Relaxed structures from a DFT study of Ta(N(CH3)2)2N adsorbed on N-terminated ε-TaN(10-11)

They can include metastable forms and reference structures, such as a clean host or a free molecule. Learned potentials proposed many of the starting structures, and made any amorphous part.

A slab (C4H12N51Ta49), relaxed in rev-vdW-DF2 with the first 56 atoms held:
116
Lattice="10.7408 0 0 0 10.4199 0 0 0 27.5" pbc="T T F"
N 3.712 1.023 6
N 9.083 3.628 6
N 3.712 6.233 6
N 9.083 8.838 6
Ta 5.541 0 6.553
Ta 0.17 2.605 6.553
Ta 5.541 5.21 6.553
Ta 0.17 7.815 6.553
Ta 2.224 0 6.961
N 7.594 0.559 6.961
Ta 7.594 2.605 6.961
N 2.224 3.164 6.961
Ta 2.224 5.21 6.961
N 7.594 5.769 6.961
Ta 7.594 7.815 6.961
N 2.224 8.374 6.961
Ta 9.648 0 7.369
Ta 4.277 2.605 7.369
Ta 9.648 5.21 7.369
Ta 4.277 7.815 7.369
N 0.735 1.023 7.922
N 6.106 3.628 7.922
N 0.735 6.233 7.922
N 6.106 8.838 7.922
N 5.292 1.023 8.447
N 10.662 3.628 8.447
N 5.292 6.233 8.447
N 10.662 8.838 8.447
Ta 7.12 0 9
Ta 1.75 2.605 9
Ta 7.12 5.21 9
Ta 1.75 7.815 9
Ta 3.803 0 9.408
N 9.174 0.559 9.408
Ta 9.174 2.605 9.408
N 3.803 3.164 9.408
Ta 3.803 5.21 9.408
N 9.174 5.769 9.408
Ta 9.174 7.815 9.408
N 3.803 8.374 9.408
Ta 0.486 0 9.816
Ta 5.857 2.605 9.816
Ta 0.486 5.21 9.816
Ta 5.857 7.815 9.816
N 2.315 1.023 10.369
N 7.685 3.628 10.369
N 2.315 6.233 10.369
N 7.685 8.838 10.369
N 6.872 1.023 10.894
N 1.501 3.628 10.894
N 6.872 6.233 10.894
N 1.501 8.838 10.894
Ta 8.7 0 11.447
Ta 3.33 2.605 11.447
Ta 8.7 5.21 11.447
Ta 3.33 7.815 11.447
N 0.018 0.557 11.849
N 5.379 3.16 11.849
N 0.008 5.771 11.841
Ta 5.398 10.395 11.849
Ta 0.024 2.597 11.853
Ta 5.383 5.203 11.861
Ta 0.014 7.812 11.858
N 5.392 8.355 11.868
Ta 2.079 0.001 12.259
Ta 7.428 2.599 12.264
Ta 2.075 5.192 12.271
Ta 7.456 7.826 12.289
N 3.919 1.013 12.785
N 9.258 3.613 12.786
N 3.888 6.228 12.823
N 9.272 8.851 12.811
N 8.417 1.009 13.332
N 3.072 3.605 13.347
N 3.045 8.81 13.328
N 8.393 6.204 13.369
Ta 10.356 0.034 13.917
Ta 4.977 2.599 13.926
Ta 10.268 5.204 13.869
Ta 4.993 7.812 13.944
N 1.661 0.591 14.312
Ta 1.547 2.593 14.273
N 6.996 3.162 14.339
Ta 6.818 5.176 14.261
N 1.573 5.768 14.273
Ta 1.502 7.822 14.25
N 7.027 8.415 14.336
Ta 6.875 10.417 14.278
Ta 3.733 0.029 14.592
Ta 9.08 2.612 14.59
Ta 3.65 5.206 14.731
Ta 9.157 7.809 14.677
N 0.067 8.878 15.115
N 5.376 0.966 15.171
N 0.022 3.583 15.238
N 5.372 6.173 15.166
N 10.134 6.31 15.731
Ta 0.82 5.092 16.333
N 2.929 5.508 16.825
H 2.548 7.604 16.927
H 3.48 3.494 17.269
C 3.096 6.823 17.479
H 4.16 7.118 17.494
C 3.604 4.505 17.683
H 4.686 4.723 17.738
H 1.266 2.744 18.082
N 0.177 4.562 18.151
H 9.593 6.172 18.441
H 2.714 6.784 18.517
C 0.561 3.284 18.734
H 3.193 4.534 18.709
H 10.414 2.636 18.869
C 9.9 5.242 18.937
H 9.004 4.601 19.059
H 1.042 3.41 19.723
H 10.273 5.486 19.949

A slab (C4H12N51Ta49), relaxed in rev-vdW-DF2 with the first 56 atoms held:
116
Lattice="10.7408 0 0 0 10.4199 0 0 0 27.5" pbc="T T F"
N 3.712 1.023 6
N 9.083 3.628 6
N 3.712 6.233 6
N 9.083 8.838 6
Ta 5.541 0 6.553
Ta 0.17 2.605 6.553
Ta 5.541 5.21 6.553
Ta 0.17 7.815 6.553
Ta 2.224 0 6.961
N 7.594 0.559 6.961
Ta 7.594 2.605 6.961
N 2.224 3.164 6.961
Ta 2.224 5.21 6.961
N 7.594 5.769 6.961
Ta 7.594 7.815 6.961
N 2.224 8.374 6.961
Ta 9.648 0 7.369
Ta 4.277 2.605 7.369
Ta 9.648 5.21 7.369
Ta 4.277 7.815 7.369
N 0.735 1.023 7.922
N 6.106 3.628 7.922
N 0.735 6.233 7.922
N 6.106 8.838 7.922
N 5.292 1.023 8.447
N 10.662 3.628 8.447
N 5.292 6.233 8.447
N 10.662 8.838 8.447
Ta 7.12 0 9
Ta 1.75 2.605 9
Ta 7.12 5.21 9
Ta 1.75 7.815 9
Ta 3.803 0 9.408
N 9.174 0.559 9.408
Ta 9.174 2.605 9.408
N 3.803 3.164 9.408
Ta 3.803 5.21 9.408
N 9.174 5.769 9.408
Ta 9.174 7.815 9.408
N 3.803 8.374 9.408
Ta 0.486 0 9.816
Ta 5.857 2.605 9.816
Ta 0.486 5.21 9.816
Ta 5.857 7.815 9.816
N 2.315 1.023 10.369
N 7.685 3.628 10.369
N 2.315 6.233 10.369
N 7.685 8.838 10.369
N 6.872 1.023 10.894
N 1.501 3.628 10.894
N 6.872 6.233 10.894
N 1.501 8.838 10.894
Ta 8.7 0 11.447
Ta 3.33 2.605 11.447
Ta 8.7 5.21 11.447
Ta 3.33 7.815 11.447
Ta 0.015 2.599 11.846
N 5.391 8.391 11.808
Ta 5.378 0.001 11.86
N 0.015 0.558 11.859
N 5.379 3.147 11.867
Ta 5.393 5.189 11.857
N 0.014 5.771 11.86
Ta 0.024 7.808 11.851
Ta 2.074 0.011 12.273
Ta 7.43 2.598 12.267
Ta 2.073 5.213 12.275
Ta 7.451 7.808 12.252
N 3.878 1.024 12.82
N 9.266 3.626 12.792
N 3.91 6.22 12.799
N 9.289 8.838 12.793
N 8.4 0.997 13.343
N 8.403 6.195 13.338
N 3.063 8.804 13.314
N 3.05 3.61 13.371
Ta 5.008 7.776 13.844
Ta 10.35 0.021 13.948
Ta 4.967 2.557 13.947
Ta 10.33 5.246 13.929
N 1.601 0.621 14.285
Ta 1.475 2.619 14.261
N 6.981 3.177 14.324
Ta 6.847 5.194 14.278
N 1.61 5.825 14.295
N 7.027 8.395 14.284
Ta 6.841 10.401 14.269
Ta 1.573 7.85 14.409
Ta 9.084 2.646 14.594
Ta 9.11 7.854 14.598
Ta 3.654 5.234 14.692
Ta 3.628 10.273 14.721
N 5.329 0.9 15.168
N 10.727 3.595 15.162
N 5.411 6.242 15.245
N 10.704 8.825 15.183
N 2.79 8.938 16.043
Ta 4.134 7.659 16.453
N 3.296 5.663 16.839
H 1.246 6.271 16.823
H 7.108 6.993 17.149
H 5.195 4.827 17.348
H 1.527 4.626 17.425
C 1.934 5.652 17.413
H 7.644 8.687 17.43
C 4.168 4.862 17.735
N 5.566 8.336 17.671
H 3.79 3.827 17.807
C 6.946 7.89 17.766
H 5.985 10.381 18.079
H 1.955 6.041 18.447
C 5.345 9.557 18.448
H 4.297 9.881 18.376
H 4.183 5.304 18.749
H 7.212 7.648 18.812
H 5.58 9.384 19.514

A slab (C4H12N51Ta49), relaxed in rev-vdW-DF2 with the first 56 atoms held:
116
Lattice="10.7408 0 0 0 10.4199 0 0 0 27.5" pbc="T T F"
N 3.712 1.023 6
N 9.083 3.628 6
N 3.712 6.233 6
N 9.083 8.838 6
Ta 5.541 0 6.553
Ta 0.17 2.605 6.553
Ta 5.541 5.21 6.553
Ta 0.17 7.815 6.553
Ta 2.224 0 6.961
N 7.594 0.559 6.961
Ta 7.594 2.605 6.961
N 2.224 3.164 6.961
Ta 2.224 5.21 6.961
N 7.594 5.769 6.961
Ta 7.594 7.815 6.961
N 2.224 8.374 6.961
Ta 9.648 0 7.369
Ta 4.277 2.605 7.369
Ta 9.648 5.21 7.369
Ta 4.277 7.815 7.369
N 0.735 1.023 7.922
N 6.106 3.628 7.922
N 0.735 6.233 7.922
N 6.106 8.838 7.922
N 5.292 1.023 8.447
N 10.662 3.628 8.447
N 5.292 6.233 8.447
N 10.662 8.838 8.447
Ta 7.12 0 9
Ta 1.75 2.605 9
Ta 7.12 5.21 9
Ta 1.75 7.815 9
Ta 3.803 0 9.408
N 9.174 0.559 9.408
Ta 9.174 2.605 9.408
N 3.803 3.164 9.408
Ta 3.803 5.21 9.408
N 9.174 5.769 9.408
Ta 9.174 7.815 9.408
N 3.803 8.374 9.408
Ta 0.486 0 9.816
Ta 5.857 2.605 9.816
Ta 0.486 5.21 9.816
Ta 5.857 7.815 9.816
N 2.315 1.023 10.369
N 7.685 3.628 10.369
N 2.315 6.233 10.369
N 7.685 8.838 10.369
N 6.872 1.023 10.894
N 1.501 3.628 10.894
N 6.872 6.233 10.894
N 1.501 8.838 10.894
Ta 8.7 0 11.447
Ta 3.33 2.605 11.447
Ta 8.7 5.21 11.447
Ta 3.33 7.815 11.447
N 0.006 0.561 11.849
Ta 5.393 5.194 11.849
Ta 0.017 2.599 11.861
N 5.388 3.153 11.864
N 0.011 5.765 11.857
Ta 0.018 7.808 11.864
N 5.381 8.366 11.852
Ta 5.386 10.408 11.853
Ta 2.053 0.001 12.273
Ta 7.443 2.613 12.273
Ta 2.071 5.206 12.259
Ta 7.445 7.812 12.268
N 3.897 1.023 12.801
N 9.267 3.63 12.803
N 3.906 6.225 12.785
N 9.278 8.844 12.823
N 3.054 3.612 13.321
N 8.413 6.214 13.347
N 3.041 8.811 13.334
N 8.393 0.992 13.355
Ta 10.307 0.021 13.906
Ta 4.98 2.621 13.94
Ta 10.337 5.202 13.93
Ta 4.952 7.821 13.923
Ta 6.841 10.386 14.248
N 1.605 0.601 14.322
Ta 1.523 2.62 14.263
N 7.002 3.203 14.333
Ta 6.87 5.215 14.277
N 1.637 5.772 14.316
Ta 1.538 7.767 14.26
N 6.961 8.382 14.276
Ta 3.719 0.03 14.597
Ta 3.728 5.241 14.595
Ta 9.054 2.61 14.672
Ta 9.024 7.797 14.671
N 0.032 3.579 15.146
N 5.367 0.961 15.168
N 5.374 6.193 15.168
N 0.101 8.783 15.288
N 9.526 0.971 15.838
Ta 9.996 9.807 16.724
N 8.594 8.193 16.892
H 6.832 9.399 16.873
H 6.536 7.653 17.056
C 7.214 8.476 17.337
H 10.145 6.8 17.366
H 8.504 6.206 17.654
C 9.15 7.097 17.728
H 0.57 1.844 17.924
H 2.215 1.16 18.042
N 0.641 10.157 18.108
H 2.5 9.159 18.325
C 1.174 1.064 18.408
H 1.07 8.104 18.425
H 7.193 8.613 18.433
C 1.457 9.099 18.692
H 9.214 7.406 18.791
H 1.183 1.246 19.499
H 1.474 9.175 19.794

A slab (C4H12N51Ta49), relaxed in rev-vdW-DF2 with the first 56 atoms held:
116
Lattice="10.7408 0 0 0 10.4199 0 0 0 27.5" pbc="T T F"
N 3.712 1.023 6
N 9.083 3.628 6
N 3.712 6.233 6
N 9.083 8.838 6
Ta 5.541 0 6.553
Ta 0.17 2.605 6.553
Ta 5.541 5.21 6.553
Ta 0.17 7.815 6.553
Ta 2.224 0 6.961
N 7.594 0.559 6.961
Ta 7.594 2.605 6.961
N 2.224 3.164 6.961
Ta 2.224 5.21 6.961
N 7.594 5.769 6.961
Ta 7.594 7.815 6.961
N 2.224 8.374 6.961
Ta 9.648 0 7.369
Ta 4.277 2.605 7.369
Ta 9.648 5.21 7.369
Ta 4.277 7.815 7.369
N 0.735 1.023 7.922
N 6.106 3.628 7.922
N 0.735 6.233 7.922
N 6.106 8.838 7.922
N 5.292 1.023 8.447
N 10.662 3.628 8.447
N 5.292 6.233 8.447
N 10.662 8.838 8.447
Ta 7.12 0 9
Ta 1.75 2.605 9
Ta 7.12 5.21 9
Ta 1.75 7.815 9
Ta 3.803 0 9.408
N 9.174 0.559 9.408
Ta 9.174 2.605 9.408
N 3.803 3.164 9.408
Ta 3.803 5.21 9.408
N 9.174 5.769 9.408
Ta 9.174 7.815 9.408
N 3.803 8.374 9.408
Ta 0.486 0 9.816
Ta 5.857 2.605 9.816
Ta 0.486 5.21 9.816
Ta 5.857 7.815 9.816
N 2.315 1.023 10.369
N 7.685 3.628 10.369
N 2.315 6.233 10.369
N 7.685 8.838 10.369
N 6.872 1.023 10.894
N 1.501 3.628 10.894
N 6.872 6.233 10.894
N 1.501 8.838 10.894
Ta 8.7 0 11.447
Ta 3.33 2.605 11.447
Ta 8.7 5.21 11.447
Ta 3.33 7.815 11.447
N 0.018 0.557 11.849
N 5.379 3.16 11.849
N 0.008 5.771 11.841
Ta 5.398 10.395 11.849
Ta 0.024 2.597 11.853
Ta 5.383 5.204 11.861
Ta 0.014 7.812 11.858
N 5.392 8.355 11.868
Ta 2.079 0.001 12.259
Ta 7.427 2.599 12.264
Ta 2.075 5.192 12.271
Ta 7.455 7.826 12.289
N 3.919 1.014 12.785
N 9.258 3.613 12.786
N 3.888 6.228 12.823
N 9.272 8.851 12.811
N 8.417 1.009 13.332
N 3.072 3.605 13.348
N 3.045 8.81 13.328
N 8.393 6.204 13.369
Ta 10.356 0.034 13.917
Ta 4.977 2.599 13.926
Ta 10.268 5.204 13.869
Ta 4.993 7.812 13.944
Ta 1.502 7.822 14.249
N 1.661 0.591 14.312
Ta 1.547 2.593 14.273
N 6.996 3.162 14.339
Ta 6.818 5.176 14.261
N 1.574 5.768 14.273
N 7.027 8.415 14.336
Ta 6.875 10.417 14.278
Ta 3.733 0.029 14.591
Ta 9.08 2.612 14.59
Ta 3.649 5.207 14.731
Ta 9.157 7.809 14.676
N 0.067 8.878 15.115
N 5.376 0.966 15.171
N 0.022 3.583 15.238
N 5.372 6.174 15.166
N 10.134 6.31 15.731
Ta 0.82 5.093 16.333
N 2.928 5.513 16.825
H 2.535 7.607 16.926
H 3.496 3.503 17.269
C 3.09 6.83 17.477
H 4.153 7.131 17.486
C 3.613 4.515 17.683
H 4.694 4.742 17.735
H 1.301 2.772 18.104
N 0.172 4.567 18.15
H 9.549 6.149 18.416
H 2.712 6.79 18.516
C 0.576 3.3 18.745
H 3.204 4.542 18.71
H 10.442 2.634 18.872
C 9.87 5.228 18.92
H 8.988 4.567 19.034
H 1.041 3.441 19.739
H 10.225 5.484 19.936

A slab (C4H12N51Ta49), relaxed in rev-vdW-DF2 with the first 56 atoms held:
116
Lattice="10.7408 0 0 0 10.4199 0 0 0 27.5" pbc="T T F"
N 3.712 1.023 6
N 9.083 3.628 6
N 3.712 6.233 6
N 9.083 8.838 6
Ta 5.541 0 6.553
Ta 0.17 2.605 6.553
Ta 5.541 5.21 6.553
Ta 0.17 7.815 6.553
Ta 2.224 0 6.961
N 7.594 0.559 6.961
Ta 7.594 2.605 6.961
N 2.224 3.164 6.961
Ta 2.224 5.21 6.961
N 7.594 5.769 6.961
Ta 7.594 7.815 6.961
N 2.224 8.374 6.961
Ta 9.648 0 7.369
Ta 4.277 2.605 7.369
Ta 9.648 5.21 7.369
Ta 4.277 7.815 7.369
N 0.735 1.023 7.922
N 6.106 3.628 7.922
N 0.735 6.233 7.922
N 6.106 8.838 7.922
N 5.292 1.023 8.447
N 10.662 3.628 8.447
N 5.292 6.233 8.447
N 10.662 8.838 8.447
Ta 7.12 0 9
Ta 1.75 2.605 9
Ta 7.12 5.21 9
Ta 1.75 7.815 9
Ta 3.803 0 9.408
N 9.174 0.559 9.408
Ta 9.174 2.605 9.408
N 3.803 3.164 9.408
Ta 3.803 5.21 9.408
N 9.174 5.769 9.408
Ta 9.174 7.815 9.408
N 3.803 8.374 9.408
Ta 0.486 0 9.816
Ta 5.857 2.605 9.816
Ta 0.486 5.21 9.816
Ta 5.857 7.815 9.816
N 2.315 1.023 10.369
N 7.685 3.628 10.369
N 2.315 6.233 10.369
N 7.685 8.838 10.369
N 6.872 1.023 10.894
N 1.501 3.628 10.894
N 6.872 6.233 10.894
N 1.501 8.838 10.894
Ta 8.7 0 11.447
Ta 3.33 2.605 11.447
Ta 8.7 5.21 11.447
Ta 3.33 7.815 11.447
N 0.021 0.576 11.808
Ta 5.385 5.204 11.846
Ta 0.007 2.606 11.86
N 5.385 3.163 11.859
N 0.009 5.752 11.867
Ta 0.023 7.794 11.857
N 5.385 8.376 11.86
Ta 5.394 10.413 11.851
Ta 7.445 2.616 12.273
Ta 2.059 5.203 12.267
Ta 7.444 7.818 12.275
Ta 2.081 10.413 12.252
N 3.919 1.023 12.793
N 9.248 3.629 12.82
N 3.896 6.231 12.792
N 9.281 8.825 12.799
N 8.434 0.989 13.314
N 3.03 3.602 13.343
N 3.032 8.8 13.338
N 8.421 6.215 13.371
Ta 10.379 10.38 13.844
Ta 4.98 2.626 13.949
Ta 10.337 5.162 13.947
Ta 4.959 7.851 13.929
N 1.657 0.58 14.284
Ta 1.471 2.586 14.269
N 6.971 3.226 14.285
Ta 6.845 5.224 14.261
N 1.61 5.782 14.324
Ta 1.477 7.799 14.278
N 6.98 8.429 14.295
Ta 6.944 0.035 14.409
Ta 3.74 0.039 14.598
Ta 3.714 5.251 14.594
Ta 8.999 2.459 14.721
Ta 9.025 7.839 14.693
N 5.334 1.009 15.183
N 10.699 3.505 15.168
N 5.357 6.2 15.162
N 0.04 8.846 15.245
N 8.161 1.124 16.043
Ta 9.505 10.265 16.453
N 8.667 8.268 16.839
H 6.615 8.874 16.822
H 1.726 9.577 17.162
H 2.282 0.847 17.424
H 6.898 7.229 17.424
H 10.566 7.436 17.351
C 7.304 8.256 17.412
N 0.2 0.523 17.668
C 9.539 7.468 17.735
C 1.574 0.062 17.768
H 9.164 6.432 17.804
H 0.647 2.567 18.051
C 10.736 1.757 18.43
H 9.693 2.095 18.352
H 7.323 8.646 18.446
H 9.55 7.908 18.75
H 1.838 10.248 18.817
H 0.227 1.593 19.498
